Relaxed structures from a DFT study of MoO2Cl2 adsorbed on Mo(110)

They can include metastable forms and reference structures, such as a clean host or a free molecule. Learned potentials proposed many of the starting structures, and made any amorphous part.

A slab (Cl2Mo65O2), relaxed in rev-vdW-DF2 with the first 32 atoms held:
69
Lattice="10.9074 0 0 -3.6358 10.2836 0 0 0 22.5" pbc="T T F"
Mo 0 0 6
Mo 2.727 0 6
Mo 5.454 0 6
Mo 8.181 0 6
Mo -0.909 2.571 6
Mo 1.818 2.571 6
Mo 4.545 2.571 6
Mo 7.272 2.571 6
Mo -1.818 5.142 6
Mo 0.909 5.142 6
Mo 3.636 5.142 6
Mo 6.363 5.142 6
Mo -2.727 7.713 6
Mo 0 7.713 6
Mo 2.727 7.713 6
Mo 5.454 7.713 6
Mo 0.909 1.285 8.226
Mo 3.636 1.285 8.226
Mo 6.363 1.285 8.226
Mo 9.089 1.285 8.226
Mo 0 3.856 8.226
Mo 2.727 3.856 8.226
Mo 5.454 3.856 8.226
Mo 8.181 3.856 8.226
Mo -0.909 6.427 8.226
Mo 1.818 6.427 8.226
Mo 4.545 6.427 8.226
Mo 7.272 6.427 8.226
Mo -1.818 8.998 8.226
Mo 0.909 8.998 8.226
Mo 3.636 8.998 8.226
Mo 6.363 8.998 8.226
Mo 2.719 0.006 10.437
Mo 9.94 2.521 10.405
Mo 1.834 2.57 10.435
Mo 0.94 5.185 10.442
Mo 0.025 7.729 10.448
Mo 5.452 0.009 10.482
Mo 4.527 2.591 10.465
Mo 7.259 2.557 10.476
Mo 3.636 5.147 10.477
Mo 6.387 5.128 10.5
Mo 9.092 5.13 10.484
Mo 2.751 7.718 10.467
Mo 5.458 7.701 10.461
Mo 8.183 7.697 10.478
Mo 4.537 10.256 10.467
Mo 7.262 10.277 10.46
Mo 0.041 3.749 12.451
Mo 0.937 1.223 12.594
Mo 3.594 1.314 12.6
Mo 6.365 1.298 12.579
Mo 9.12 1.293 12.638
Mo 5.424 3.852 12.613
Mo 4.542 6.418 12.612
Mo -1.822 9.043 12.594
Mo 0.905 9.034 12.56
Mo 3.649 8.979 12.594
Mo 6.36 8.972 12.611
Mo 1.807 6.41 12.693
Mo 7.237 6.463 12.676
Mo -0.926 6.576 12.705
Mo 2.748 3.798 12.784
Mo 8.143 3.847 12.772
O 8.608 5.554 14
O 0.486 6.478 14.27
Mo -0.401 4.695 14.487
Cl 8.905 2.68 14.935
Cl 1.871 3.932 15.193

A slab (Cl2Mo65O2), relaxed in rev-vdW-DF2 with the first 32 atoms held:
69
Lattice="10.9074 0 0 -3.6358 10.2836 0 0 0 22.5" pbc="T T F"
Mo 0 0 6
Mo 2.727 0 6
Mo 5.454 0 6
Mo 8.181 0 6
Mo -0.909 2.571 6
Mo 1.818 2.571 6
Mo 4.545 2.571 6
Mo 7.272 2.571 6
Mo -1.818 5.142 6
Mo 0.909 5.142 6
Mo 3.636 5.142 6
Mo 6.363 5.142 6
Mo -2.727 7.713 6
Mo 0 7.713 6
Mo 2.727 7.713 6
Mo 5.454 7.713 6
Mo 0.909 1.285 8.226
Mo 3.636 1.285 8.226
Mo 6.363 1.285 8.226
Mo 9.089 1.285 8.226
Mo 0 3.856 8.226
Mo 2.727 3.856 8.226
Mo 5.454 3.856 8.226
Mo 8.181 3.856 8.226
Mo -0.909 6.427 8.226
Mo 1.818 6.427 8.226
Mo 4.545 6.427 8.226
Mo 7.272 6.427 8.226
Mo -1.818 8.998 8.226
Mo 0.909 8.998 8.226
Mo 3.636 8.998 8.226
Mo 6.363 8.998 8.226
Mo 2.737 0.029 10.447
Mo 3.619 5.127 10.441
Mo 6.335 5.098 10.417
Mo 5.454 7.692 10.446
Mo 0.026 0.017 10.475
Mo 7.275 2.549 10.452
Mo 1.804 2.59 10.457
Mo 4.539 2.564 10.472
Mo 9.994 2.579 10.478
Mo 0.9 5.15 10.461
Mo 9.08 5.141 10.481
Mo -2.726 7.731 10.47
Mo -0.001 7.713 10.481
Mo 2.743 7.703 10.464
Mo 1.835 10.267 10.479
Mo 4.549 10.273 10.473
Mo 5.426 3.848 12.544
Mo 3.615 1.291 12.566
Mo 6.37 1.282 12.622
Mo 9.003 1.397 12.601
Mo 2.692 3.845 12.611
Mo 0.001 3.86 12.604
Mo 7.211 6.326 12.558
Mo 1.841 6.418 12.587
Mo 4.527 6.436 12.627
Mo 0.973 9.003 12.605
Mo 0.876 1.252 12.707
Mo 8.225 3.863 12.708
Mo -0.829 6.467 12.719
Mo -1.753 9.029 12.658
Mo 3.645 9.052 12.662
Mo 6.344 9.053 12.664
O -3.12 9.853 14.034
O -1.149 7.756 14.278
Mo 7.775 7.752 14.448
Cl 5.044 8.014 14.717
Cl 7.698 5.251 14.923

A slab (Cl2Mo65O2), relaxed in rev-vdW-DF2 with the first 32 atoms held:
69
Lattice="10.9074 0 0 -3.6358 10.2836 0 0 0 22.5" pbc="T T F"
Mo 0 0 6
Mo 2.727 0 6
Mo 5.454 0 6
Mo 8.181 0 6
Mo -0.909 2.571 6
Mo 1.818 2.571 6
Mo 4.545 2.571 6
Mo 7.272 2.571 6
Mo -1.818 5.142 6
Mo 0.909 5.142 6
Mo 3.636 5.142 6
Mo 6.363 5.142 6
Mo -2.727 7.713 6
Mo 0 7.713 6
Mo 2.727 7.713 6
Mo 5.454 7.713 6
Mo 0.909 1.285 8.226
Mo 3.636 1.285 8.226
Mo 6.363 1.285 8.226
Mo 9.089 1.285 8.226
Mo 0 3.856 8.226
Mo 2.727 3.856 8.226
Mo 5.454 3.856 8.226
Mo 8.181 3.856 8.226
Mo -0.909 6.427 8.226
Mo 1.818 6.427 8.226
Mo 4.545 6.427 8.226
Mo 7.272 6.427 8.226
Mo -1.818 8.998 8.226
Mo 0.909 8.998 8.226
Mo 3.636 8.998 8.226
Mo 6.363 8.998 8.226
Mo 0.93 5.173 10.426
Mo 4.535 10.244 10.437
Mo 2.719 0.003 10.465
Mo 5.45 0.005 10.46
Mo 1.825 2.571 10.483
Mo 4.548 2.575 10.47
Mo 7.282 2.56 10.467
Mo 9.986 2.581 10.47
Mo 3.658 5.123 10.466
Mo 6.377 5.126 10.486
Mo -1.812 5.164 10.462
Mo -0.014 7.737 10.452
Mo 2.729 7.71 10.473
Mo 5.456 7.686 10.451
Mo 8.172 7.717 10.472
Mo 7.257 10.277 10.471
Mo 0.041 3.941 12.537
Mo 1.816 6.439 12.542
Mo 3.709 1.222 12.587
Mo 9.037 1.212 12.614
Mo 6.362 1.284 12.61
Mo 5.402 3.866 12.616
Mo 4.534 6.403 12.627
Mo 7.189 6.504 12.591
Mo -1.795 9.001 12.596
Mo 0.887 8.978 12.63
Mo 3.627 8.981 12.551
Mo 0.97 1.307 12.687
Mo 2.719 3.805 12.698
Mo -0.946 6.419 12.692
Mo 6.417 9.009 12.691
Mo 8.177 3.842 12.771
O 1.1 2.902 14.036
O -1.199 4.784 14.007
Mo 9.925 2.704 14.454
Cl 9.86 0.193 14.912
Cl 7.593 3.035 15.157

A slab (Cl2Mo65O2), relaxed in rev-vdW-DF2 with the first 32 atoms held:
69
Lattice="10.9074 0 0 -3.6358 10.2836 0 0 0 22.5" pbc="T T F"
Mo 0 0 6
Mo 2.727 0 6
Mo 5.454 0 6
Mo 8.181 0 6
Mo -0.909 2.571 6
Mo 1.818 2.571 6
Mo 4.545 2.571 6
Mo 7.272 2.571 6
Mo -1.818 5.142 6
Mo 0.909 5.142 6
Mo 3.636 5.142 6
Mo 6.363 5.142 6
Mo -2.727 7.713 6
Mo 0 7.713 6
Mo 2.727 7.713 6
Mo 5.454 7.713 6
Mo 0.909 1.285 8.226
Mo 3.636 1.285 8.226
Mo 6.363 1.285 8.226
Mo 9.089 1.285 8.226
Mo 0 3.856 8.226
Mo 2.727 3.856 8.226
Mo 5.454 3.856 8.226
Mo 8.181 3.856 8.226
Mo -0.909 6.427 8.226
Mo 1.818 6.427 8.226
Mo 4.545 6.427 8.226
Mo 7.272 6.427 8.226
Mo -1.818 8.998 8.226
Mo 0.909 8.998 8.226
Mo 3.636 8.998 8.226
Mo 6.363 8.998 8.226
Mo 1.841 2.612 10.432
Mo 0.934 5.158 10.438
Mo -0.892 2.585 10.453
Mo 4.545 2.577 10.469
Mo 7.266 2.587 10.456
Mo -1.798 5.126 10.478
Mo 6.369 5.147 10.467
Mo 3.642 5.169 10.473
Mo -0.002 7.71 10.454
Mo 2.717 7.716 10.464
Mo 5.444 7.708 10.481
Mo 8.179 7.713 10.481
Mo 4.536 10.246 10.452
Mo -0.899 10.276 10.463
Mo 1.81 10.278 10.463
Mo 7.242 10.265 10.467
Mo 0.988 1.244 12.557
Mo 6.242 1.341 12.609
Mo 8.924 1.324 12.605
Mo 2.649 3.87 12.602
Mo 5.482 3.861 12.612
Mo -0.885 6.368 12.598
Mo 1.792 6.398 12.613
Mo 7.279 6.408 12.587
Mo 4.554 6.451 12.591
Mo -1.74 8.905 12.65
Mo 0.93 8.998 12.613
Mo 3.677 1.247 12.672
Mo -0.092 3.816 12.706
Mo 8.097 3.841 12.679
Mo 3.653 9.059 12.664
Mo 6.415 9.062 12.77
O 9.52 2.826 14.025
O 5.174 10.101 14.09
Mo 10.563 0.944 14.475
Cl 2.359 2.151 14.655
Cl -3.013 8.99 14.926

A slab (Cl2Mo65O2), relaxed in rev-vdW-DF2 with the first 32 atoms held:
69
Lattice="10.9074 0 0 -3.6358 10.2836 0 0 0 22.5" pbc="T T F"
Mo 0 0 6
Mo 2.727 0 6
Mo 5.454 0 6
Mo 8.181 0 6
Mo -0.909 2.571 6
Mo 1.818 2.571 6
Mo 4.545 2.571 6
Mo 7.272 2.571 6
Mo -1.818 5.142 6
Mo 0.909 5.142 6
Mo 3.636 5.142 6
Mo 6.363 5.142 6
Mo -2.727 7.713 6
Mo 0 7.713 6
Mo 2.727 7.713 6
Mo 5.454 7.713 6
Mo 0.909 1.285 8.226
Mo 3.636 1.285 8.226
Mo 6.363 1.285 8.226
Mo 9.089 1.285 8.226
Mo 0 3.856 8.226
Mo 2.727 3.856 8.226
Mo 5.454 3.856 8.226
Mo 8.181 3.856 8.226
Mo -0.909 6.427 8.226
Mo 1.818 6.427 8.226
Mo 4.545 6.427 8.226
Mo 7.272 6.427 8.226
Mo -1.818 8.998 8.226
Mo 0.909 8.998 8.226
Mo 3.636 8.998 8.226
Mo 6.363 8.998 8.226
Mo 5.5 0.026 10.429
Mo -0.018 7.669 10.431
Mo 2.714 0.001 10.453
Mo 8.185 0.011 10.463
Mo 10.904 0.002 10.456
Mo 1.83 2.558 10.469
Mo 4.556 2.561 10.481
Mo 7.282 2.583 10.458
Mo 9.996 2.571 10.474
Mo 0.902 5.13 10.468
Mo 6.365 5.143 10.456
Mo 9.082 5.118 10.455
Mo 3.616 5.15 10.465
Mo 2.71 7.709 10.469
Mo 5.445 7.726 10.479
Mo 8.178 7.705 10.477
Mo 0.843 8.973 12.489
Mo 0.953 1.269 12.608
Mo 9.083 1.282 12.578
Mo 2.734 3.85 12.611
Mo 0.002 3.905 12.597
Mo 5.472 3.867 12.581
Mo 8.202 3.883 12.606
Mo 4.584 6.396 12.57
Mo 7.304 6.42 12.603
Mo 6.385 8.977 12.608
Mo 3.621 1.322 12.667
Mo 6.368 1.263 12.674
Mo -0.871 6.462 12.662
Mo 3.585 9.022 12.713
Mo -1.873 9.059 12.653
Mo 1.93 6.318 12.879
O -0.479 8.17 13.912
Mo 1.79 8.593 14.656
O 1.683 6.728 14.758
Cl 4.989 0.904 14.869
Cl 4.131 8.807 15.17
